Relaxed structures: P4/nmm CaHI(001) on Pm-3m BaSnO3(100)

5 cells of CaHI(001) on 5 of BaSnO3(100), with [1-20] along [012]; the film is strained by +2.8% and +2.8% in the plane and −3.4% along its normal. The learned potential PET-MAD placed the film on the substrate, for up to three pairs of terminations. DFT then relaxed up to 6 Å on each side of the interface, with the rest of the substrate held and the rest of the film rigid, and the same atoms of each slab alone.

The interface (25 Ba, 30 Ca, 30 H, 30 I, 75 O and 25 Sn atoms), relaxed in r2SCAN+rVV10:
215
Lattice="4.1233 8.2465 0 -8.2465 4.1233 0 0 0 57.6" pbc="T T F"
O -2.065 2.06 6.819
O -6.188 6.183 6.819
O -2.065 6.183 6.819
O 2.059 6.183 6.819
O -2.065 10.307 6.819
Ba -8.245 4.122 6.944
Ba -4.122 4.122 6.944
Ba 0.001 4.122 6.944
Ba -4.122 8.245 6.944
Ba 0.001 8.245 6.944
Sn -2.063 2.059 8.858
O 0 2.06 8.88
O -6.184 4.122 8.88
O -2.061 4.122 8.88
Sn -6.186 6.183 8.858
O -4.123 6.183 8.88
Sn -2.063 6.183 8.858
O 0 6.183 8.88
Sn 2.061 6.183 8.858
O -6.184 8.245 8.88
O -2.061 8.245 8.88
O 2.062 8.245 8.88
O -4.123 10.307 8.88
Sn -2.063 10.306 8.858
O 0 10.307 8.88
O -2.063 2.062 10.929
O -6.186 6.185 10.929
O -2.063 6.185 10.929
O 2.061 6.185 10.929
O -2.063 10.309 10.929
Ba -4.126 4.12 10.958
Ba -0.003 4.12 10.958
Ba -4.126 8.244 10.958
Ba -0.002 8.244 10.958
Ba 4.121 8.244 10.958
O -4.123 2.062 12.992
Sn -2.062 2.062 12.992
O 0 2.062 12.992
O -6.185 4.123 12.992
O -2.062 4.123 12.992
O 2.062 4.123 12.992
Sn -6.185 6.185 12.992
O -4.123 6.185 12.992
Sn -2.062 6.185 12.992
O 0 6.185 12.992
Sn 2.062 6.185 12.992
O -2.062 8.247 12.992
O 2.062 8.246 12.992
O -4.123 10.308 12.992
Sn -2.062 10.308 12.992
Ba 0 0 15.054
O -2.062 2.062 15.054
Ba -4.123 4.123 15.054
Ba 0 4.123 15.054
O -6.185 6.185 15.054
O -2.062 6.185 15.054
O 2.062 6.185 15.054
Ba -4.123 8.246 15.054
Ba 0 8.246 15.054
O -2.062 10.308 15.054
O -4.123 2.062 17.116
Sn -2.062 2.062 17.116
O 0 2.062 17.116
O -6.185 4.123 17.116
O -2.062 4.123 17.116
O 2.062 4.123 17.116
Sn -6.185 6.185 17.116
O -4.123 6.185 17.116
Sn -2.062 6.185 17.116
O 0 6.185 17.116
Sn 2.062 6.185 17.116
O -2.062 8.247 17.116
O 2.062 8.246 17.116
O -4.123 10.308 17.116
Sn -2.062 10.308 17.116
Ba 0 0 19.177
O -2.062 2.062 19.177
Ba -4.123 4.123 19.177
Ba 0 4.123 19.177
O -6.185 6.185 19.177
O -2.062 6.185 19.177
O 2.062 6.185 19.177
Ba -4.123 8.246 19.177
Ba 0 8.246 19.177
O -2.062 10.308 19.177
O -4.118 2.061 21.236
Sn -2.06 2.064 21.232
O 0 2.064 21.237
O -6.183 4.128 21.235
O -2.059 4.124 21.236
O 2.06 4.122 21.235
Sn -6.186 6.186 21.231
O -4.123 6.185 21.249
Sn -2.059 6.183 21.231
O 0.001 6.183 21.234
Sn 2.061 6.183 21.23
O -2.062 8.243 21.237
O 2.063 8.247 21.249
O -4.127 10.31 21.236
Sn -2.061 10.309 21.219
Ba -0.004 0.006 23.328
O -2.037 2.082 23.303
Ba -4.117 4.128 23.329
Ba 0 4.122 23.348
O -6.204 6.207 23.3
O -2.041 6.158 23.298
O 2.037 6.166 23.295
Ba -4.127 8.241 23.325
Ba 0.006 8.244 23.327
O -2.058 10.313 23.253
O -4.132 2.066 25.274
Sn -2.064 2.063 25.326
O -6.19 4.116 25.275
Sn -6.184 6.182 25.321
O -4.121 6.187 25.324
Sn -2.059 6.189 25.318
Sn 2.066 6.185 25.313
O 2.065 8.245 25.326
O -2.057 8.255 25.259
O -4.115 10.302 25.261
Sn -2.061 10.309 25.253
O 0.001 2.053 25.396
O -2.069 4.126 25.395
O 0.003 6.197 25.385
O -6.171 8.247 25.386
I -3.14 1.701 28.526
I 0.122 4.171 28.537
I -5.652 5.018 28.531
I -2.346 7.439 28.534
I -4.843 10.766 28.539
Ca -0.284 1.302 30.044
Ca -2.74 4.582 30.046
Ca 0.539 7.035 30.044
Ca -5.254 7.881 30.042
Ca -1.937 10.357 30.071
H -1.528 2.93 31.222
H -4.411 3.345 31.194
H -7.295 3.755 31.199
H 1.778 5.407 31.221
H -1.112 5.823 31.223
H -3.998 6.23 31.211
H -6.881 6.641 31.221
H 2.185 8.296 31.211
H -0.695 8.71 31.192
H -3.58 9.114 31.197
Ca -3.165 1.693 32.372
Ca 0.127 4.169 32.354
Ca -5.644 5.002 32.368
Ca -2.35 7.462 32.366
Ca -4.828 10.769 32.362
I -0.286 1.283 33.89
I -2.76 4.582 33.89
I 0.539 7.056 33.89
I -5.234 7.88 33.89
I -1.935 10.354 33.89
I -3.172 1.695 36.991
I 0.127 4.169 36.991
I -5.646 4.994 36.991
I -2.347 7.468 36.991
I -4.821 10.767 36.991
Ca -0.286 1.284 38.503
Ca -2.76 4.582 38.503
Ca 0.539 7.056 38.503
Ca -5.234 7.881 38.503
Ca -1.935 10.355 38.503
H -1.524 2.933 39.673
H -4.409 3.344 39.672
H -7.297 3.758 39.673
H 1.774 5.407 39.673
H -1.11 5.818 39.672
H -3.998 6.232 39.673
H -6.883 6.643 39.672
H 2.189 8.292 39.672
H -0.7 8.706 39.673
H -3.584 9.117 39.672
Ca -3.172 1.697 40.841
Ca 0.127 4.171 40.841
Ca -5.646 4.995 40.841
Ca -2.347 7.47 40.841
Ca -4.821 10.768 40.841
I -0.286 1.283 42.355
I -2.76 4.582 42.355
I 0.539 7.056 42.355
I -5.234 7.88 42.355
I -1.935 10.354 42.355
I -3.172 1.695 45.455
I 0.127 4.169 45.455
I -5.646 4.994 45.455
I -2.347 7.468 45.455
I -4.821 10.767 45.455
Ca -0.286 1.284 46.968
Ca -2.76 4.582 46.968
Ca 0.539 7.056 46.968
Ca -5.234 7.881 46.968
Ca -1.935 10.355 46.968
H -1.524 2.933 48.134
H -4.413 3.344 48.135
H -7.297 3.758 48.134
H 1.774 5.407 48.134
H -1.114 5.818 48.135
H -3.998 6.232 48.134
H -6.887 6.642 48.135
H 2.184 8.292 48.135
H -0.7 8.706 48.134
H -3.588 9.116 48.135
Ca -3.174 1.695 49.297
Ca 0.124 4.169 49.297
Ca -5.648 4.994 49.297
Ca -2.349 7.468 49.297
Ca -4.823 10.767 49.297
I -0.286 1.282 50.843
I -2.76 4.58 50.843
I 0.539 7.054 50.843
I -5.234 7.879 50.843
I -1.935 10.353 50.843

The strained slab of P4/nmm CaHI(001) alone (30 Ca, 30 H and 30 I atoms), relaxed in r2SCAN+rVV10:
90
Lattice="4.1233 8.2465 0 -8.2465 4.1233 0 0 0 35.84" pbc="T T F"
I -3.166 1.694 6.76
I 0.132 4.168 6.76
I -5.64 4.993 6.76
I -2.342 7.467 6.761
I -4.813 10.766 6.762
Ca -0.28 1.286 8.305
Ca -2.756 4.584 8.3
Ca 0.544 7.059 8.302
Ca -5.23 7.882 8.302
Ca -1.929 10.357 8.305
H -1.519 2.933 9.468
H -4.407 3.346 9.466
H -7.291 3.759 9.468
H 1.779 5.406 9.465
H -1.109 5.821 9.464
H -3.993 6.23 9.465
H -6.881 6.644 9.467
H 2.192 8.294 9.466
H -0.695 8.704 9.466
H -3.581 9.117 9.466
Ca -3.168 1.695 10.634
Ca 0.129 4.171 10.633
Ca -5.641 4.995 10.637
Ca -2.344 7.467 10.632
Ca -4.817 10.766 10.634
I -0.279 1.281 12.128
I -2.753 4.58 12.128
I 0.546 7.053 12.128
I -5.227 7.878 12.128
I -1.928 10.352 12.128
I -3.165 1.693 15.228
I 0.134 4.167 15.228
I -5.639 4.992 15.228
I -2.34 7.465 15.228
I -4.814 10.764 15.228
Ca -0.279 1.281 16.741
Ca -2.752 4.58 16.741
Ca 0.546 7.054 16.741
Ca -5.227 7.878 16.741
Ca -1.928 10.352 16.741
H -1.517 2.931 17.91
H -4.402 3.342 17.91
H -7.29 3.756 17.91
H 1.781 5.405 17.91
H -1.103 5.816 17.91
H -3.991 6.23 17.91
H -6.875 6.641 17.91
H 2.196 8.29 17.91
H -0.692 8.704 17.91
H -3.577 9.114 17.91
Ca -3.165 1.694 19.078
Ca 0.134 4.169 19.078
Ca -5.639 4.993 19.078
Ca -2.34 7.467 19.078
Ca -4.814 10.766 19.078
I -0.279 1.281 20.592
I -2.753 4.58 20.592
I 0.546 7.053 20.592
I -5.227 7.878 20.592
I -1.928 10.352 20.592
I -3.165 1.693 23.692
I 0.134 4.167 23.692
I -5.639 4.992 23.692
I -2.34 7.465 23.692
I -4.814 10.764 23.692
Ca -0.279 1.281 25.205
Ca -2.752 4.58 25.205
Ca 0.546 7.054 25.205
Ca -5.227 7.878 25.205
Ca -1.928 10.352 25.205
H -1.517 2.931 26.372
H -4.406 3.341 26.372
H -7.29 3.755 26.372
H 1.781 5.405 26.372
H -1.107 5.815 26.372
H -3.991 6.229 26.372
H -6.88 6.64 26.372
H 2.191 8.289 26.372
H -0.693 8.703 26.372
H -3.581 9.114 26.372
Ca -3.167 1.693 27.534
Ca 0.132 4.167 27.534
Ca -5.641 4.992 27.534
Ca -2.342 7.465 27.534
Ca -4.816 10.764 27.534
I -0.279 1.279 29.08
I -2.753 4.578 29.08
I 0.546 7.052 29.08
I -5.227 7.877 29.08
I -1.928 10.35 29.08

The interface (25 Ba, 30 Ca, 30 H, 30 I, 75 O and 25 Sn atoms), relaxed in r2SCAN+rVV10:
215
Lattice="4.1233 8.2465 0 -8.2465 4.1233 0 0 0 57.6" pbc="T T F"
Sn -2.063 2.06 6.686
O -0.001 2.059 6.667
O -6.182 4.122 6.667
O -2.059 4.122 6.667
Sn -6.187 6.184 6.686
O -4.124 6.182 6.667
Sn -2.063 6.184 6.686
O -0.001 6.182 6.667
Sn 2.06 6.184 6.686
O -6.182 8.245 6.667
O -2.059 8.245 6.667
O 2.064 8.245 6.667
O -4.124 10.306 6.667
Sn -2.063 10.307 6.686
O -0.001 10.306 6.667
O -2.062 2.061 8.712
Ba -4.125 4.12 8.658
Ba -0.002 4.12 8.658
O -6.185 6.184 8.712
O -2.062 6.184 8.712
O 2.062 6.184 8.712
Ba -4.125 8.243 8.658
Ba -0.002 8.243 8.658
Ba 4.122 8.243 8.658
O -2.062 10.307 8.712
O -4.123 2.061 10.768
Sn -2.061 2.06 10.774
O 0.001 2.061 10.768
O -6.183 4.122 10.769
O -2.059 4.122 10.769
Sn -6.184 6.183 10.774
O -4.123 6.184 10.768
Sn -2.061 6.183 10.774
O 0.001 6.184 10.768
Sn 2.062 6.183 10.774
O -6.183 8.245 10.769
O -2.059 8.245 10.769
O 2.064 8.245 10.769
O -4.122 10.308 10.768
Sn -2.061 10.306 10.774
Ba 0 0 12.829
O -2.062 2.062 12.829
Ba -4.123 4.123 12.829
Ba 0 4.123 12.829
O -6.185 6.185 12.829
O -2.062 6.185 12.829
O 2.062 6.185 12.829
Ba -4.123 8.246 12.829
Ba 0 8.246 12.829
O -2.062 10.308 12.829
O -4.123 2.062 14.89
Sn -2.062 2.062 14.89
O 0 2.062 14.89
O -6.185 4.123 14.89
O -2.062 4.123 14.89
O 2.062 4.123 14.89
Sn -6.185 6.185 14.89
O -4.123 6.185 14.89
Sn -2.062 6.185 14.89
O 0 6.185 14.89
Sn 2.062 6.185 14.89
O -2.062 8.247 14.89
O 2.062 8.246 14.89
O -4.123 10.308 14.89
Sn -2.062 10.308 14.89
Ba 0 0 16.952
O -2.062 2.062 16.952
Ba -4.123 4.123 16.952
Ba 0 4.123 16.952
O -6.185 6.185 16.952
O -2.062 6.185 16.952
O 2.062 6.185 16.952
Ba -4.123 8.246 16.952
Ba 0 8.246 16.952
O -2.062 10.308 16.952
O -4.123 2.062 19.013
Sn -2.062 2.062 19.013
O 0 2.062 19.013
O -6.185 4.123 19.013
O -2.062 4.123 19.013
O 2.062 4.123 19.013
Sn -6.185 6.185 19.013
O -4.123 6.185 19.013
Sn -2.062 6.185 19.013
O 0 6.185 19.013
Sn 2.062 6.185 19.013
O -2.062 8.247 19.013
O 2.062 8.246 19.013
O -4.123 10.308 19.013
Sn -2.062 10.308 19.013
Ba -0.001 0.001 21.056
O -2.06 2.061 21.076
Ba -4.122 4.123 21.055
Ba 0 4.122 21.056
O -6.19 6.183 21.072
O -2.057 6.181 21.071
O 2.059 6.189 21.073
Ba -4.124 8.247 21.051
Ba 0.001 8.248 21.055
O -2.059 10.313 21.072
O -4.122 2.067 23.128
O 0 2.057 23.135
O -6.186 4.123 23.126
O -2.054 4.124 23.128
O 2.056 4.122 23.114
O -4.122 6.181 23.106
Sn -2.059 6.186 23.148
O 0.001 6.187 23.125
O -2.058 8.25 23.107
O 2.059 8.248 23.134
O -4.126 10.313 23.114
Sn -2.061 2.063 23.159
Sn -6.184 6.183 23.151
Sn 2.059 6.185 23.153
Sn -2.063 10.311 23.151
Ba -4.123 8.244 25.027
Ba -4.118 4.129 25.061
Ba 0.003 4.12 25.069
Ba 4.118 8.243 25.071
Ba -0.006 8.254 25.062
O -2.062 2.068 25.201
O -6.17 6.185 25.188
O -2.066 6.198 25.182
O 2.062 6.177 25.19
O -2.07 10.304 25.186
I 0.748 1.962 28.567
I -5.045 2.772 28.584
I -1.736 5.265 28.568
I 1.581 7.722 28.582
I -4.206 8.568 28.664
Ca -2.141 2.375 30.103
Ca 1.139 4.846 30.145
Ca -4.62 5.659 30.14
Ca -1.309 8.141 30.151
Ca -3.791 11.457 30.159
H -0.909 0.728 31.297
H -0.498 3.606 31.296
H -3.38 4.019 31.294
H -6.267 4.438 31.3
H 2.798 6.09 31.303
H -0.082 6.496 31.299
H -2.966 6.901 31.3
H -5.862 7.315 31.299
H 0.334 9.383 31.294
H -2.55 9.798 31.304
Ca 0.737 1.964 32.468
Ca -5.022 2.784 32.466
Ca -1.735 5.252 32.463
Ca 1.568 7.739 32.469
Ca -4.207 8.556 32.464
I -2.144 2.373 33.984
I 1.154 4.847 33.984
I -4.618 5.671 33.984
I -1.32 8.145 33.984
I -3.794 11.444 33.984
I 0.742 1.96 37.084
I -5.03 2.785 37.084
I -1.732 5.259 37.084
I 1.567 7.733 37.084
I -4.206 8.557 37.084
Ca -2.144 2.373 38.597
Ca 1.155 4.847 38.597
Ca -4.618 5.672 38.597
Ca -1.319 8.146 38.597
Ca -3.793 11.444 38.597
H -0.909 0.724 39.767
H -0.494 3.609 39.766
H -3.383 4.023 39.767
H -6.267 4.434 39.766
H 2.804 6.083 39.766
H -0.084 6.497 39.767
H -2.969 6.908 39.766
H -5.857 7.321 39.767
H 0.33 9.382 39.766
H -2.558 9.795 39.767
Ca 0.742 1.962 40.934
Ca -5.03 2.786 40.934
Ca -1.732 5.26 40.934
Ca 1.567 7.734 40.934
Ca -4.206 8.559 40.934
I -2.144 2.373 42.448
I 1.154 4.847 42.448
I -4.618 5.671 42.448
I -1.32 8.145 42.448
I -3.794 11.444 42.448
I 0.742 1.96 45.549
I -5.03 2.785 45.549
I -1.732 5.259 45.549
I 1.567 7.733 45.549
I -4.206 8.557 45.549
Ca -2.144 2.373 47.062
Ca 1.155 4.847 47.062
Ca -4.618 5.672 47.062
Ca -1.319 8.146 47.062
Ca -3.793 11.444 47.062
H -0.909 0.724 48.228
H -0.499 3.609 48.228
H -3.383 4.022 48.228
H -6.271 4.433 48.228
H 2.8 6.082 48.228
H -0.084 6.496 48.228
H -2.973 6.907 48.228
H -5.857 7.321 48.228
H 0.326 9.381 48.228
H -2.558 9.795 48.228
Ca 0.74 1.96 49.39
Ca -5.032 2.785 49.39
Ca -1.734 5.259 49.39
Ca 1.565 7.733 49.39
Ca -4.208 8.557 49.39
I -2.144 2.371 50.937
I 1.154 4.845 50.937
I -4.619 5.67 50.937
I -1.32 8.144 50.937
I -3.794 11.442 50.937
